Relaxed structures: I41/amd YSi2(101) on Pnma Tl2BeF4(001)

3 cells of YSi2(101) on 2 of Tl2BeF4(001), with [1-3-1] along [1-10]; the film is strained by +0.5% and −3.3% in the plane and +1.9% along its normal. The learned potential PET-MAD placed the film on the substrate, for up to three pairs of terminations. DFT then relaxed up to 6 Å on each side of the interface, with the rest of the substrate held and the rest of the film rigid, and the same atoms of each slab alone.

The interface (16 Be, 64 F, 48 Si, 32 Tl and 24 Y atoms), relaxed in r2SCAN+rVV10:
184
Lattice="5.7316 7.598 0 -5.7316 7.598 0 0 0 50.4" pbc="T T F"
Tl -4.287 7.379 7.556
Tl 1.445 7.379 7.556
F -2.726 5.403 8.199
F -0.136 5.418 8.201
F 3.005 5.403 8.199
F -0.136 13.016 8.201
Tl -1.434 2.764 8.642
Tl -1.434 10.362 8.642
F 1.434 2.255 8.785
Be -1.436 5.963 8.836
Be 4.296 5.963 8.836
F -1.443 7.511 8.774
F 4.288 7.511 8.774
F 1.434 9.853 8.785
F -1.434 5.412 10.315
F -4.306 7.839 10.317
F 1.426 7.839 10.317
Be -4.301 9.39 10.257
Be 1.431 9.39 10.257
F -1.434 13.01 10.315
Tl 1.434 5.031 10.529
Tl 1.434 12.629 10.529
F 0.164 2.38 10.951
F -3.034 9.975 10.956
F 0.164 9.978 10.951
F 2.698 9.975 10.956
Tl -1.435 7.768 11.539
Tl 4.296 7.768 11.539
Tl -1.433 3.899 12.796
Tl -1.433 11.497 12.796
F -3.027 6.196 13.233
F 0.161 6.196 13.233
F 2.705 6.196 13.233
F 0.161 13.794 13.233
F 1.433 4.07 13.819
Tl -4.299 8.853 13.812
Tl 1.433 8.853 13.812
F 1.433 11.668 13.819
Be 1.433 5.613 13.908
Be 1.433 13.211 13.908
F -1.433 9.082 14.084
F 4.299 9.082 14.084
F -4.299 6.114 15.392
F 1.433 6.114 15.392
Be -1.433 1.985 15.567
Be -1.433 9.583 15.567
F -1.433 3.528 15.656
Tl -1.433 6.343 15.664
Tl 4.299 6.343 15.664
F -1.433 11.126 15.656
F -0.161 1.402 16.243
F -2.705 9 16.243
F -0.161 9 16.243
F 3.027 9 16.243
Tl 1.433 3.699 16.679
Tl 1.433 11.297 16.679
Tl -4.299 7.498 17.889
Tl 1.433 7.498 17.889
F -2.705 5.201 18.326
F -0.161 5.201 18.326
F 3.027 5.201 18.326
F -0.161 12.799 18.326
Tl -1.433 2.544 18.905
F -1.433 7.327 18.913
F 4.299 7.327 18.913
Tl -1.433 10.142 18.905
Be -1.433 5.784 19.001
Be 4.299 5.784 19.001
F 1.433 2.316 19.177
F 1.433 9.914 19.177
F -1.433 5.282 20.485
F -1.433 12.88 20.485
F -4.299 7.869 20.749
F 1.433 7.869 20.749
Be -4.299 9.412 20.66
Be 1.433 9.412 20.66
Tl 1.433 5.054 20.757
Tl 1.433 12.652 20.757
F 0.161 2.397 21.336
F -3.027 9.995 21.336
F 0.161 9.995 21.336
F 2.705 9.995 21.336
Tl 4.297 7.708 21.732
Tl -1.427 7.663 21.781
Tl -1.432 11.447 22.978
Tl -1.434 3.876 23.055
F -3.031 6.067 23.207
F 0.184 6.058 23.197
F 2.714 6.122 23.315
F 0.169 13.712 23.306
Be 1.411 5.644 24.047
Tl -4.248 8.933 24.033
Be 1.471 13.244 24.048
Tl 1.377 8.924 24.077
F 1.45 4.113 24.215
F 1.445 11.713 24.221
F 4.306 8.979 24.531
F -1.475 8.727 24.577
F -4.224 6.423 25.398
F 1.359 6.423 25.394
Tl 4.33 6.406 25.572
F -1.424 10.997 25.67
Be -1.415 2.018 25.94
F -1.42 3.515 25.937
Be -1.448 9.504 25.885
Tl -1.417 6.059 26.177
F -0.125 1.436 26.668
F 3.032 9.028 26.674
F -0.216 9.036 26.784
F -2.651 9.061 26.841
Tl 0.839 11.981 27.249
Tl 2.119 4.434 27.255
Y 0.586 0.897 28.702
Y -1.372 8.549 28.716
Y 2.427 8.479 28.733
Si 4.374 6.318 29.147
Si -3.231 6.313 29.211
Si 0.492 6.319 29.215
Si -1.367 11.537 29.689
Si 0.529 3.925 29.756
Si 2.474 11.521 29.757
Si -1.362 2.621 30.173
Si 0.541 10.249 30.239
Si -3.273 10.252 30.248
Si -3.271 7.92 30.915
Si 0.536 7.92 30.92
Si 4.374 7.921 30.88
Y -1.366 5.572 31.514
Y 2.455 5.573 31.478
Y 0.55 13.166 31.477
Y 0.542 2.054 32.474
Y 2.463 9.65 32.472
Y -1.365 9.664 32.477
Si -3.277 7.265 33.148
Si 4.369 7.274 33.127
Si 0.548 7.264 33.151
Si -3.276 4.973 33.749
Si 0.55 4.973 33.749
Si -1.363 12.577 33.739
Si -1.363 3.716 34.09
Si 2.458 3.716 34.09
Si 0.547 11.315 34.09
Si -3.276 9.015 34.731
Si 0.545 9.015 34.731
Si 4.366 9.015 34.731
Y -1.364 6.655 35.376
Y 2.457 6.655 35.376
Y 0.547 14.253 35.376
Y 0.546 3.115 36.345
Y -1.364 10.713 36.345
Y 2.457 10.713 36.345
Si -3.275 8.355 36.99
Si 0.546 8.355 36.99
Si 4.367 8.355 36.99
Si -3.275 6.054 37.63
Si 0.546 6.054 37.63
Si 4.368 6.054 37.63
Si -1.363 4.755 37.977
Si 2.458 4.755 37.977
Si 0.547 12.353 37.977
Si -1.365 2.468 38.577
Si -3.276 10.066 38.577
Si 0.545 10.066 38.577
Y -5.187 7.665 39.241
Y -1.365 7.665 39.241
Y 2.456 7.665 39.241
Y 0.544 4.179 40.251
Y -1.367 11.777 40.251
Y 2.454 11.777 40.251
Si -1.364 1.817 40.786
Si -3.275 9.415 40.786
Si 0.546 9.415 40.786
Si -3.274 7.004 41.531
Si 0.547 7.004 41.531
Si 4.368 7.004 41.531
Si -1.363 5.763 42.14
Si 2.458 5.763 42.14
Si 0.547 13.361 42.14
Si -1.369 3.398 42.549
Si 2.452 3.398 42.549
Si 0.542 10.996 42.549
Y 0.543 1.243 42.814
Y -1.367 8.841 42.814
Y 2.454 8.841 42.814

The strained slab of I41/amd YSi2(101) alone (48 Si and 24 Y atoms), relaxed in r2SCAN+rVV10:
72
Lattice="5.7316 7.598 0 -5.7316 7.598 0 0 0 28" pbc="T T F"
Y 0.554 0.861 7.052
Y -1.357 8.458 7.052
Y 2.465 8.458 7.052
Si -3.267 6.291 7.31
Si 0.555 6.291 7.31
Si 4.376 6.291 7.31
Si 0.554 3.927 7.735
Si -1.356 11.525 7.734
Si 2.465 11.525 7.735
Si -1.357 2.687 8.329
Si -3.267 10.285 8.329
Si 0.554 10.285 8.329
Si -3.267 7.892 9.071
Si 0.554 7.892 9.071
Si 4.376 7.892 9.071
Y -1.356 5.529 9.618
Y 2.465 5.529 9.618
Y 0.555 13.127 9.618
Y 0.554 2.03 10.607
Y -1.356 9.628 10.607
Y 2.465 9.629 10.607
Si -3.267 7.219 11.285
Si 0.555 7.219 11.285
Si 4.376 7.219 11.285
Si -3.266 4.928 11.873
Si 0.555 4.928 11.872
Si -1.355 12.526 11.873
Si -1.355 3.668 12.228
Si 2.466 3.668 12.228
Si 0.555 11.266 12.228
Si -3.268 8.967 12.869
Si 0.553 8.967 12.869
Si 4.374 8.967 12.869
Y -1.356 6.606 13.515
Y 2.465 6.606 13.515
Y 0.555 14.204 13.515
Y 0.554 3.067 14.483
Y -1.356 10.665 14.483
Y 2.465 10.665 14.483
Si -3.267 8.307 15.128
Si 0.554 8.307 15.128
Si 4.376 8.307 15.128
Si -3.267 6.006 15.768
Si 0.555 6.006 15.768
Si 4.376 6.006 15.768
Si -1.355 4.707 16.115
Si 2.466 4.707 16.115
Si 0.555 12.305 16.115
Si -1.357 2.42 16.715
Si -3.268 10.018 16.715
Si 0.553 10.018 16.715
Y -5.178 7.616 17.379
Y -1.357 7.616 17.379
Y 2.464 7.616 17.379
Y 0.552 4.131 18.389
Y -1.359 11.729 18.389
Y 2.463 11.729 18.389
Si -3.267 9.367 18.925
Si 0.554 9.367 18.925
Si 4.375 9.367 18.925
Si -3.266 6.955 19.669
Si 0.555 6.955 19.669
Si 4.376 6.955 19.669
Si -1.355 5.715 20.278
Si 2.466 5.715 20.278
Si 0.555 13.313 20.278
Si -1.361 3.349 20.687
Si 2.46 3.349 20.687
Si 0.55 10.947 20.687
Y 0.551 1.195 20.952
Y -1.359 8.793 20.952
Y 2.462 8.793 20.952

The interface (16 Be, 64 F, 48 Si, 32 Tl and 24 Y atoms), relaxed in r2SCAN+rVV10:
184
Lattice="5.7316 7.598 0 -5.7316 7.598 0 0 0 50.4" pbc="T T F"
Tl -4.287 7.379 7.269
Tl 1.445 7.379 7.269
F -2.726 5.403 7.913
F -0.136 5.418 7.914
F 3.005 5.403 7.913
F -0.136 13.016 7.914
Tl -1.434 2.764 8.355
Tl -1.434 10.362 8.355
F 1.434 2.255 8.498
Be -1.436 5.963 8.549
Be 4.296 5.963 8.549
F -1.443 7.511 8.488
F 4.288 7.511 8.488
F 1.434 9.853 8.498
F -1.434 5.412 10.029
F -4.306 7.839 10.03
F 1.426 7.839 10.03
Be -4.301 9.39 9.97
Be 1.431 9.39 9.97
F -1.434 13.01 10.029
Tl 1.434 5.031 10.242
Tl 1.434 12.629 10.242
F 0.164 2.38 10.664
F -3.034 9.975 10.669
F 0.164 9.978 10.664
F 2.698 9.975 10.669
Tl -1.435 7.768 11.252
Tl 4.296 7.768 11.252
Tl -1.433 3.899 12.509
Tl -1.433 11.497 12.509
F -3.027 6.196 12.946
F 0.161 6.196 12.946
F 2.705 6.196 12.946
F 0.161 13.794 12.946
F 1.433 4.07 13.533
Tl -4.299 8.853 13.525
Tl 1.433 8.853 13.525
F 1.433 11.668 13.533
Be 1.433 5.613 13.622
Be 1.433 13.211 13.622
F -1.433 9.082 13.797
F 4.299 9.082 13.797
F -4.299 6.114 15.105
F 1.433 6.114 15.105
Be -1.433 1.985 15.28
Be -1.433 9.583 15.28
F -1.433 3.528 15.369
Tl -1.433 6.343 15.377
Tl 4.299 6.343 15.377
F -1.433 11.126 15.369
F -0.161 1.402 15.956
F -2.705 9 15.956
F -0.161 9 15.956
F 3.027 9 15.956
Tl 1.433 3.699 16.393
Tl 1.433 11.297 16.393
Tl -4.299 7.498 17.603
Tl 1.433 7.498 17.603
F -2.705 5.201 18.039
F -0.161 5.201 18.039
F 3.027 5.201 18.039
F -0.161 12.799 18.039
Tl -1.433 2.544 18.618
F -1.433 7.327 18.626
F 4.299 7.327 18.626
Tl -1.433 10.142 18.618
Be -1.433 5.784 18.715
Be 4.299 5.784 18.715
F 1.433 2.316 18.89
F 1.433 9.914 18.89
F -1.433 5.282 20.198
F -1.433 12.88 20.198
Be -4.299 9.412 20.374
Be 1.433 9.412 20.374
Tl 1.433 5.054 20.47
F -4.299 7.869 20.463
F 1.433 7.869 20.463
Tl 1.433 12.652 20.47
F 0.161 2.397 21.049
F -3.027 9.995 21.049
F 0.161 9.995 21.049
F 2.705 9.995 21.049
Tl -1.436 7.676 21.437
Tl 4.288 7.664 21.407
Tl -1.475 3.859 22.79
F -3.039 6.135 22.824
Tl -1.411 11.359 22.815
F 0.149 13.677 22.776
F 2.694 5.961 22.896
F 0.168 6.061 22.976
F 1.452 11.668 23.503
Be 1.421 13.218 23.534
F 1.375 3.937 23.635
Be 1.428 5.482 23.671
Tl 1.548 8.722 23.66
Tl -4.58 8.881 23.955
F 4.114 8.825 24.812
F -4.363 6.21 24.959
F 1.509 6.02 25.121
F -0.481 8.644 25.263
Tl 4.314 6.125 25.515
Tl -1.454 6.134 25.726
F -1.261 10.935 25.959
F -1.525 3.384 26.105
Be 4.133 9.479 26.207
Tl 1.476 11.448 26.297
Be -1.058 9.501 26.372
Tl 1.577 3.849 26.702
F -2.388 8.853 26.909
F -0.339 1.317 26.975
F 2.859 9.042 27.077
F -0.134 9.355 27.737
Si -0.092 5.817 28.403
Si 3.63 5.768 28.38
Si -3.896 5.879 28.386
Y 1.737 8.093 28.816
Y -0.128 0.339 28.941
Y -1.969 8.061 28.96
Y -2.021 4.3 30.037
Y -0.126 11.883 30.011
Y 1.781 4.273 30.092
Si -3.925 6.488 30.612
Si -0.095 6.492 30.611
Si 3.658 6.487 30.574
Si 3.685 8.81 31.015
Si -3.94 8.833 31.052
Si -0.11 8.796 31.127
Si -0.139 2.47 31.441
Si -2.014 10.085 31.443
Si 1.788 10.099 31.399
Si -0.131 4.762 32.202
Si -2.023 12.381 32.192
Si 1.786 12.368 32.195
Y -2.032 7.221 32.807
Y 1.796 7.213 32.801
Y -0.127 14.835 32.778
Y -2.039 3.019 33.714
Y 1.79 3.034 33.716
Y -0.117 10.627 33.725
Si -3.943 5.468 34.399
Si -0.122 5.468 34.399
Si 3.699 5.468 34.399
Si -3.943 7.769 35.039
Si -0.122 7.769 35.039
Si 3.7 7.769 35.039
Si -0.121 1.47 35.386
Si -2.031 9.068 35.386
Si 1.79 9.068 35.386
Si -0.123 3.77 36.027
Si -2.034 11.368 36.027
Si 1.787 11.368 36.027
Y -2.032 6.13 36.673
Y 1.789 6.13 36.673
Y -0.121 13.728 36.673
Y -3.943 9.67 37.641
Y -0.122 9.67 37.641
Y 3.699 9.67 37.641
Si -0.121 4.414 38.271
Si -2.031 12.012 38.271
Si 1.79 12.012 38.271
Si -3.942 6.724 38.929
Si -0.121 6.724 38.929
Si 3.7 6.724 38.929
Si -0.12 0.427 39.277
Si -2.031 8.025 39.277
Si 1.79 8.025 39.277
Si -0.124 2.724 39.921
Si -2.035 10.322 39.921
Si 1.786 10.322 39.921
Y -2.034 4.98 40.477
Y 1.788 4.98 40.477
Y -0.123 12.578 40.477
Y -3.945 8.54 41.562
Y -0.124 8.54 41.562
Y 3.697 8.54 41.562
Si -0.126 3.195 42.214
Si -2.036 10.793 42.214
Si 1.785 10.793 42.214
Si -3.944 5.513 42.764
Si -0.123 5.513 42.764
Si 3.698 5.513 42.764
Si -2.035 6.744 43.109
Si 1.786 6.744 43.109
Si -0.125 14.342 43.109

The strained slab of I41/amd YSi2(101) alone (48 Si and 24 Y atoms), relaxed in r2SCAN+rVV10:
72
Lattice="5.7316 7.598 0 -5.7316 7.598 0 0 0 28" pbc="T T F"
Si -3.947 5.903 6.622
Si -0.126 5.903 6.622
Si 3.695 5.903 6.623
Y -0.126 0.419 7.329
Y -2.036 8.016 7.329
Y 1.785 8.017 7.329
Y -2.036 4.323 8.256
Y 1.785 4.323 8.256
Y -0.126 11.921 8.256
Si -3.947 6.509 8.863
Si -0.126 6.51 8.863
Si 3.695 6.51 8.863
Si -3.947 8.849 9.385
Si -0.126 8.849 9.385
Si 3.695 8.849 9.385
Si -0.126 2.535 9.704
Si -2.036 10.133 9.704
Si 1.785 10.133 9.704
Si -0.126 4.804 10.452
Si -2.036 12.402 10.452
Si 1.785 12.402 10.452
Y -2.036 7.235 11.07
Y 1.785 7.235 11.07
Y -0.126 14.833 11.07
Y -2.036 3.042 11.984
Y 1.785 3.042 11.984
Y -0.126 10.64 11.984
Si -3.947 5.477 12.674
Si -0.126 5.477 12.674
Si 3.696 5.477 12.674
Si -3.946 7.777 13.313
Si -0.125 7.777 13.313
Si 3.696 7.777 13.313
Si -0.124 1.479 13.661
Si -2.035 9.077 13.661
Si 1.786 9.077 13.661
Si -0.127 3.778 14.302
Si -2.038 11.376 14.302
Si 1.784 11.376 14.302
Y -2.036 6.138 14.947
Y 1.785 6.138 14.947
Y -0.125 13.736 14.947
Y -3.947 9.678 15.915
Y -0.125 9.678 15.915
Y 3.696 9.678 15.915
Si -0.124 4.422 16.545
Si -2.035 12.02 16.545
Si 1.786 12.02 16.545
Si -3.946 6.732 17.203
Si -0.125 6.732 17.203
Si 3.696 6.732 17.203
Si -0.124 0.435 17.551
Si -2.035 8.033 17.551
Si 1.787 8.033 17.551
Si -0.128 2.732 18.195
Si -2.039 10.331 18.195
Si 1.783 10.331 18.195
Y -2.037 4.988 18.752
Y 1.784 4.988 18.752
Y -0.127 12.586 18.752
Y -3.948 8.548 19.836
Y -0.127 8.548 19.836
Y 3.694 8.548 19.836
Si -0.129 3.203 20.488
Si -2.04 10.801 20.488
Si 1.781 10.801 20.488
Si -3.948 5.521 21.038
Si -0.127 5.521 21.038
Si 3.695 5.521 21.038
Si -2.039 6.753 21.384
Si 1.782 6.753 21.384
Si -0.129 14.351 21.384

The interface (16 Be, 64 F, 48 Si, 32 Tl and 24 Y atoms), relaxed in r2SCAN+rVV10:
184
Lattice="5.7316 7.598 0 -5.7316 7.598 0 0 0 50.4" pbc="T T F"
Tl -4.287 7.379 7.146
Tl 1.445 7.379 7.146
F -2.726 5.403 7.789
F -0.136 5.418 7.791
F 3.005 5.403 7.789
F -0.136 13.016 7.791
Tl -1.434 2.764 8.232
Tl -1.434 10.362 8.232
F 1.434 2.255 8.375
Be -1.436 5.963 8.426
Be 4.296 5.963 8.426
F -1.443 7.511 8.364
F 4.288 7.511 8.364
F 1.434 9.853 8.375
Be -4.301 9.39 9.847
Be 1.431 9.39 9.847
F -1.434 5.412 9.905
F -4.306 7.839 9.907
F 1.426 7.839 9.907
F -1.434 13.01 9.905
Tl 1.434 5.031 10.119
Tl 1.434 12.629 10.119
F 0.164 2.38 10.541
F -3.034 9.975 10.546
F 0.164 9.978 10.541
F 2.698 9.975 10.546
Tl -1.435 7.768 11.129
Tl 4.296 7.768 11.129
Tl -1.433 3.899 12.386
Tl -1.433 11.497 12.386
F -3.027 6.196 12.823
F 0.161 6.196 12.823
F 2.705 6.196 12.823
F 0.161 13.794 12.823
F 1.433 4.07 13.409
Tl -4.299 8.853 13.402
Tl 1.433 8.853 13.402
F 1.433 11.668 13.409
Be 1.433 5.613 13.498
Be 1.433 13.211 13.498
F -1.433 9.082 13.674
F 4.299 9.082 13.674
F -4.299 6.114 14.982
F 1.433 6.114 14.982
Be -1.433 1.985 15.157
F -1.433 3.528 15.246
Be -1.433 9.583 15.157
F -1.433 11.126 15.246
Tl -1.433 6.343 15.254
Tl 4.299 6.343 15.254
F -0.161 1.402 15.833
F -2.705 9 15.833
F -0.161 9 15.833
F 3.027 9 15.833
Tl 1.433 3.699 16.27
Tl 1.433 11.297 16.27
Tl -4.299 7.498 17.479
Tl 1.433 7.498 17.479
F -2.705 5.201 17.916
F -0.161 5.201 17.916
F 3.027 5.201 17.916
F -0.161 12.799 17.916
Tl -1.433 2.544 18.495
F -1.433 7.327 18.503
F 4.299 7.327 18.503
Tl -1.433 10.142 18.495
Be -1.433 5.784 18.592
Be 4.299 5.784 18.592
F 1.433 2.316 18.767
F 1.433 9.914 18.767
F -1.433 5.282 20.075
F -1.433 12.88 20.075
Tl 1.433 5.054 20.347
F -4.299 7.869 20.339
F 1.433 7.869 20.339
Be -4.299 9.412 20.251
Be 1.433 9.412 20.251
Tl 1.433 12.652 20.347
F 0.161 2.397 20.926
F -3.027 9.995 20.926
F 0.161 9.995 20.926
F 2.705 9.995 20.926
Tl -1.48 7.634 21.332
Tl 4.346 7.634 21.332
Tl -1.456 3.746 22.771
F 0.166 5.901 22.813
F 2.701 5.901 22.816
F -3.018 6.007 22.817
Tl -1.41 11.345 22.772
F 0.152 13.603 22.816
Tl 1.434 8.711 23.373
Be 1.432 5.507 23.625
F 1.435 11.581 23.579
Be 1.433 13.138 23.554
F 1.432 3.971 23.876
Tl -4.298 8.898 23.917
F -0.525 9.316 24.923
F 3.399 9.317 24.919
F -4.3 6.13 24.987
F 1.431 6.279 24.964
Tl -1.454 6.654 25.462
Tl 4.324 6.653 25.464
F -0.056 1.815 25.947
F -1.491 3.911 25.861
F -2.805 9.412 25.943
F -1.37 11.508 25.86
Be -1.481 2.378 26.033
Be -1.381 9.976 26.033
Tl 1.435 11.328 26.241
Tl 1.435 4.045 26.607
F -0.679 9.61 27.427
F 3.546 9.608 27.425
Si 1.434 7.22 28.44
Si -2.425 7.217 28.47
Si 5.292 7.217 28.471
Si -4.298 5.977 28.772
Si -0.475 6.006 28.797
Si 3.343 6.005 28.797
Si -0.408 3.766 29.435
Si -2.457 11.364 29.435
Si 1.434 11.367 29.474
Y -0.52 9.205 29.615
Y 3.387 9.205 29.613
Y -4.298 9.07 30.016
Y -2.382 5.504 31.109
Y 1.433 5.52 31.11
Y -0.482 13.102 31.109
Si -0.492 3.28 31.719
Si -2.372 10.878 31.719
Si 1.434 10.872 31.737
Si 1.434 8.548 32.079
Si -0.506 0.959 32.161
Si -2.359 8.557 32.161
Si -4.298 7.333 32.625
Si -0.46 7.307 32.626
Si 3.328 7.307 32.626
Si -0.471 4.997 33.321
Si 3.338 4.997 33.321
Si 1.434 12.6 33.319
Y 1.434 2.619 33.93
Y -0.477 10.217 33.93
Y 3.344 10.217 33.93
Y -2.388 6.678 34.898
Y 1.434 6.678 34.898
Y -0.477 14.276 34.898
Si -0.477 4.319 35.543
Si -2.388 11.917 35.543
Si 1.433 11.917 35.543
Si -0.477 2.019 36.183
Si -2.388 9.617 36.183
Si 1.434 9.617 36.183
Si -4.297 8.318 36.53
Si -0.476 8.318 36.53
Si 3.345 8.318 36.53
Si -4.3 6.018 37.171
Si -0.479 6.018 37.171
Si 3.342 6.018 37.171
Y -2.387 3.658 37.817
Y 1.434 3.658 37.817
Y -0.477 11.256 37.817
Y -2.39 7.759 38.747
Y 1.431 7.759 38.747
Y 5.252 7.759 38.747
Si -0.478 5.371 39.395
Si 3.343 5.371 39.395
Si 1.433 12.969 39.395
Si -0.476 3.101 40.108
Si -2.387 10.699 40.108
Si 1.434 10.699 40.108
Si -4.298 9.397 40.399
Si -0.477 9.397 40.399
Si 3.344 9.397 40.399
Si -4.301 7.077 40.983
Si -0.48 7.077 40.983
Si 3.341 7.077 40.983
Y -2.39 4.844 41.643
Y 1.431 4.844 41.643
Y -0.479 12.442 41.643
Y -0.481 1.038 42.516
Y -2.392 8.636 42.516
Y 1.43 8.636 42.516
Si -4.302 6.508 43.228
Si -0.481 6.508 43.228
Si 3.341 6.508 43.228

The strained slab of I41/amd YSi2(101) alone (48 Si and 24 Y atoms), relaxed in r2SCAN+rVV10:
72
Lattice="5.7316 7.598 0 -5.7316 7.598 0 0 0 28" pbc="T T F"
Si -2.388 7.228 6.643
Si 1.433 7.228 6.643
Si 5.254 7.228 6.643
Si -4.299 5.975 6.931
Si -0.477 5.975 6.931
Si 3.344 5.975 6.931
Si -0.477 3.694 7.538
Si -2.388 11.292 7.538
Si 1.433 11.292 7.538
Y -4.298 9.057 8.208
Y -0.477 9.057 8.208
Y 3.344 9.057 8.208
Y -2.388 5.493 9.265
Y 1.433 5.493 9.265
Y -0.477 13.091 9.265
Si -0.477 3.232 9.842
Si -2.388 10.83 9.842
Si 1.433 10.83 9.842
Si -0.477 0.922 10.418
Si -2.388 8.52 10.418
Si 1.433 8.52 10.418
Si -4.298 7.248 10.796
Si -0.477 7.248 10.796
Si 3.344 7.248 10.796
Si -0.477 4.931 11.463
Si 3.344 4.931 11.463
Si 1.433 12.529 11.463
Y 1.433 2.58 12.084
Y -0.477 10.178 12.084
Y 3.344 10.178 12.084
Y -2.388 6.638 13.052
Y 1.433 6.638 13.052
Y -0.477 14.236 13.052
Si -0.477 4.28 13.697
Si -2.388 11.878 13.697
Si 1.433 11.878 13.697
Si -0.477 1.979 14.337
Si -2.388 9.577 14.337
Si 1.433 9.577 14.337
Si -4.298 8.278 14.684
Si -0.476 8.278 14.684
Si 3.345 8.278 14.684
Si -4.3 5.979 15.325
Si -0.479 5.979 15.325
Si 3.342 5.979 15.325
Y -2.388 3.618 15.971
Y 1.433 3.618 15.971
Y -0.477 11.216 15.971
Y -2.39 7.719 16.901
Y 1.431 7.719 16.901
Y 5.252 7.719 16.901
Si -0.478 5.331 17.549
Si 3.343 5.331 17.549
Si 1.433 12.929 17.549
Si -0.477 3.061 18.262
Si -2.387 10.659 18.262
Si 1.434 10.659 18.262
Si -4.298 9.357 18.554
Si -0.477 9.357 18.554
Si 3.344 9.357 18.554
Si -4.301 7.038 19.137
Si -0.48 7.038 19.137
Si 3.341 7.038 19.137
Y -2.39 4.804 19.797
Y 1.431 4.804 19.797
Y -0.479 12.402 19.797
Y -0.481 0.999 20.67
Y -2.392 8.597 20.67
Y 1.429 8.597 20.67
Si -4.302 6.468 21.382
Si -0.481 6.468 21.382
Si 3.34 6.468 21.382
